Relaxed structures: Pm-3m BaMoO3(110) on P63/mmc InGaO3(11-20)

3 cells of BaMoO3(110) on 1 of InGaO3(11-20), with [1-10] along [1-100]; the film is strained by +0.9% and −0.5% in the plane and −0.1% along its normal. The learned potential PET-MAD placed the film on the substrate, for up to three pairs of terminations. DFT then relaxed up to 6 Å on each side of the interface, with the rest of the substrate held and the rest of the film rigid, and the same atoms of each slab alone.

The interface (15 Ba, 22 Ga, 22 In, 15 Mo and 111 O atoms), relaxed in r2SCAN+rVV10:
185
Lattice="5.753 0 0 0 12.0271 0 0 0 46.08" pbc="T T F"
O 3.847 4.84 7.006
O 1.907 10.853 7.01
O 4.141 1.071 7.054
O 0.245 3.335 7.113
O 1.613 7.084 7.054
O 5.511 9.346 7.111
In 0.028 5.654 7.21
In 5.726 11.667 7.21
Ga 4.187 2.96 7.287
Ga 1.568 8.974 7.286
In 2.872 0.064 8.63
In 2.881 6.08 8.629
O 4.788 7.021 8.65
O 0.965 1.006 8.65
Ga 1.085 2.981 8.742
Ga 4.669 8.995 8.74
O 2.98 2.9 8.755
O 2.774 8.911 8.755
O 1.109 4.961 8.915
O 4.646 10.973 8.914
In 5.741 0.053 10.421
O 3.823 1.057 10.425
O 0.05 2.939 10.375
Ga 3.882 3.018 10.436
O 3.876 4.973 10.371
In 0.012 6.068 10.421
O 1.93 7.071 10.425
Ga 1.872 9.032 10.436
O 5.703 8.95 10.375
O 1.877 10.986 10.371
In 2.877 0 12.058
O 0.959 1.052 12.058
Ga 0.959 3.007 12.058
O 2.877 3.007 12.058
O 0.959 4.962 12.058
In 2.877 6.014 12.058
O 4.794 7.065 12.058
O 2.877 9.02 12.058
Ga 4.794 9.02 12.058
O 4.794 10.976 12.058
In 0 0 13.719
O 3.835 1.052 13.719
O 0 3.007 13.719
Ga 3.835 3.007 13.719
O 3.835 4.962 13.719
In 0 6.014 13.719
O 1.918 7.065 13.719
O 0 9.02 13.719
Ga 1.918 9.02 13.719
O 1.918 10.976 13.719
In 2.877 0 15.379
O 0.959 1.052 15.379
Ga 0.959 3.007 15.379
O 2.877 3.007 15.379
O 0.959 4.962 15.379
In 2.877 6.014 15.379
O 4.794 7.065 15.379
O 2.877 9.02 15.379
Ga 4.794 9.02 15.379
O 4.794 10.976 15.379
In 0 0 17.04
O 3.835 1.052 17.04
O 0 3.007 17.04
Ga 3.835 3.007 17.04
O 3.835 4.962 17.04
In 0 6.014 17.04
O 1.918 7.065 17.04
O 0 9.02 17.04
Ga 1.918 9.02 17.04
O 1.918 10.976 17.04
In 2.877 0 18.701
O 0.959 1.052 18.701
Ga 0.959 3.007 18.701
O 2.877 3.007 18.701
O 0.959 4.962 18.701
In 2.877 6.014 18.701
O 4.794 7.065 18.701
O 2.877 9.02 18.701
Ga 4.794 9.02 18.701
O 4.794 10.976 18.701
O 1.838 10.92 20.238
In 5.745 0.022 20.333
O 0.028 3.047 20.349
In 5.714 5.958 20.344
O 1.849 7.08 20.335
Ga 1.842 9.001 20.315
O 3.832 1.036 20.414
Ga 3.874 2.985 20.401
O 3.78 4.955 20.391
O 5.64 9.029 20.48
O 1.244 1.06 21.779
Ga 1.149 3.021 21.927
In 2.844 11.711 21.942
O 0.986 4.963 22.026
In 2.796 6.092 21.991
O 2.805 9.162 21.971
O 4.716 6.95 22.093
Ga 4.666 9.005 22.14
O 3.082 3.115 22.227
O 4.839 11.148 22.209
O 0.105 2.668 23.36
In 0.153 0.44 23.546
O 1.873 7.191 23.553
Ga 1.514 9.083 23.613
O 1.749 10.971 23.59
In 0.062 6.075 23.691
Ga 4.171 3.048 23.791
O 5.365 8.875 23.848
O 4.15 4.756 24.657
O 4.074 1.354 24.785
O 1.056 4.965 25.197
O 1.075 1.063 25.314
O 1.566 9.042 25.503
Ba 2.632 6.88 26.184
Ba 2.624 11.199 26.176
O 5.418 7.047 26.3
Ba 2.381 3.024 26.392
Mo 5.573 9.042 26.382
O 5.394 11.007 26.372
Mo 5.365 1.071 26.519
Mo 5.397 4.957 26.488
O 5.341 3.018 26.592
O 3.912 9.017 27.695
O 3.886 1.019 27.827
O 3.909 5.023 27.81
O 1.022 5.058 27.91
O 1 0.978 27.952
O 0.964 9.022 27.964
O 2.497 3.017 29.244
Mo 2.506 5.043 29.237
O 2.529 7.035 29.21
Ba 5.388 7.048 29.23
Mo 2.537 9.026 29.163
O 2.527 11.021 29.217
Ba 5.385 11.003 29.238
Mo 2.496 0.991 29.253
Ba 5.373 3.022 29.314
O 3.967 9.026 30.626
O 1.07 1.001 30.698
O 3.946 1.004 30.658
O 1.069 5.031 30.685
O 3.948 5.029 30.657
O 1.094 9.028 30.687
Mo 5.374 1.011 32.078
Ba 2.498 3.015 32.078
O 5.377 3.015 32.077
Mo 5.374 5.02 32.078
Ba 2.498 7.024 32.078
O 5.377 7.024 32.077
Mo 5.374 9.029 32.078
Ba 2.498 11.033 32.078
O 5.377 11.033 32.077
O 1.056 1.015 33.504
O 3.938 1.007 33.502
O 1.056 5.024 33.504
O 3.938 5.016 33.502
O 1.056 9.033 33.504
O 3.938 9.025 33.502
Mo 2.5 1.01 34.932
Ba 5.343 3.012 34.911
Mo 2.5 5.019 34.932
Ba 5.343 7.021 34.911
Mo 2.5 9.028 34.932
Ba 5.343 11.03 34.911
O 2.504 3.014 34.953
O 2.504 7.023 34.953
O 2.504 11.032 34.953
O 0.995 1.005 36.261
O 0.995 5.014 36.261
O 0.995 9.023 36.261
O 3.896 1.01 36.41
O 3.896 5.02 36.41
O 3.896 9.029 36.41
O 5.387 3.013 37.742
O 5.387 7.022 37.742
O 5.387 11.031 37.742
Mo 5.556 1.013 37.782
Ba 2.568 3.013 37.841
Mo 5.556 5.022 37.782
Ba 2.568 7.022 37.841
Mo 5.556 9.031 37.782
Ba 2.568 11.031 37.841
O 1.016 1.007 39.077
O 1.016 5.016 39.077
O 1.016 9.025 39.077

The strained slab of Pm-3m BaMoO3(110) alone (15 Ba, 15 Mo and 45 O atoms), relaxed in r2SCAN+rVV10:
75
Lattice="5.753 0 0 0 12.0271 0 0 0 28" pbc="T T F"
O 1.043 1.008 7.074
O 1.043 5.017 7.074
O 1.043 9.026 7.074
Ba 2.53 3.014 8.236
Ba 2.53 7.023 8.236
Ba 2.53 11.032 8.236
Mo 5.517 1.01 8.327
O 5.351 3.013 8.322
Mo 5.517 5.019 8.327
O 5.351 7.022 8.322
Mo 5.517 9.028 8.327
O 5.351 11.031 8.322
O 3.9 1.009 9.664
O 3.9 5.018 9.664
O 3.9 9.027 9.664
O 0.98 1.007 9.869
O 0.98 5.016 9.869
O 0.98 9.025 9.869
Mo 2.525 1.008 11.145
O 2.52 3.013 11.121
Mo 2.525 5.017 11.145
O 2.52 7.022 11.121
Mo 2.525 9.026 11.145
O 2.52 11.031 11.121
Ba 5.375 3.013 11.175
Ba 5.375 7.022 11.175
Ba 5.375 11.031 11.175
O 1.075 1.009 12.611
O 3.954 1.008 12.558
O 1.075 5.018 12.611
O 3.954 5.017 12.558
O 1.075 9.027 12.611
O 3.954 9.026 12.558
Mo 5.367 1.009 13.996
Ba 2.491 3.013 13.996
O 5.37 3.013 13.995
Mo 5.367 5.018 13.996
Ba 2.491 7.022 13.996
O 5.37 7.022 13.995
Mo 5.367 9.027 13.996
Ba 2.491 11.031 13.996
O 5.37 11.031 13.995
O 1.049 1.013 15.421
O 3.931 1.005 15.42
O 1.049 5.022 15.421
O 3.931 5.014 15.42
O 1.049 9.031 15.421
O 3.931 9.023 15.42
Ba 5.336 3.009 16.829
Ba 5.336 7.018 16.829
Ba 5.336 11.027 16.829
Mo 2.493 1.008 16.851
O 2.497 3.012 16.871
Mo 2.493 5.017 16.851
O 2.497 7.021 16.871
Mo 2.493 9.026 16.851
O 2.497 11.03 16.871
O 0.988 1.003 18.179
O 0.988 5.012 18.179
O 0.988 9.021 18.179
O 3.889 1.008 18.328
O 3.889 5.017 18.328
O 3.889 9.026 18.328
Mo 5.549 1.01 19.7
O 5.38 3.011 19.66
Mo 5.549 5.019 19.7
O 5.38 7.02 19.66
Mo 5.549 9.028 19.7
O 5.38 11.029 19.66
Ba 2.561 3.011 19.759
Ba 2.561 7.02 19.759
Ba 2.561 11.029 19.759
O 1.009 1.005 20.995
O 1.009 5.014 20.995
O 1.009 9.023 20.995
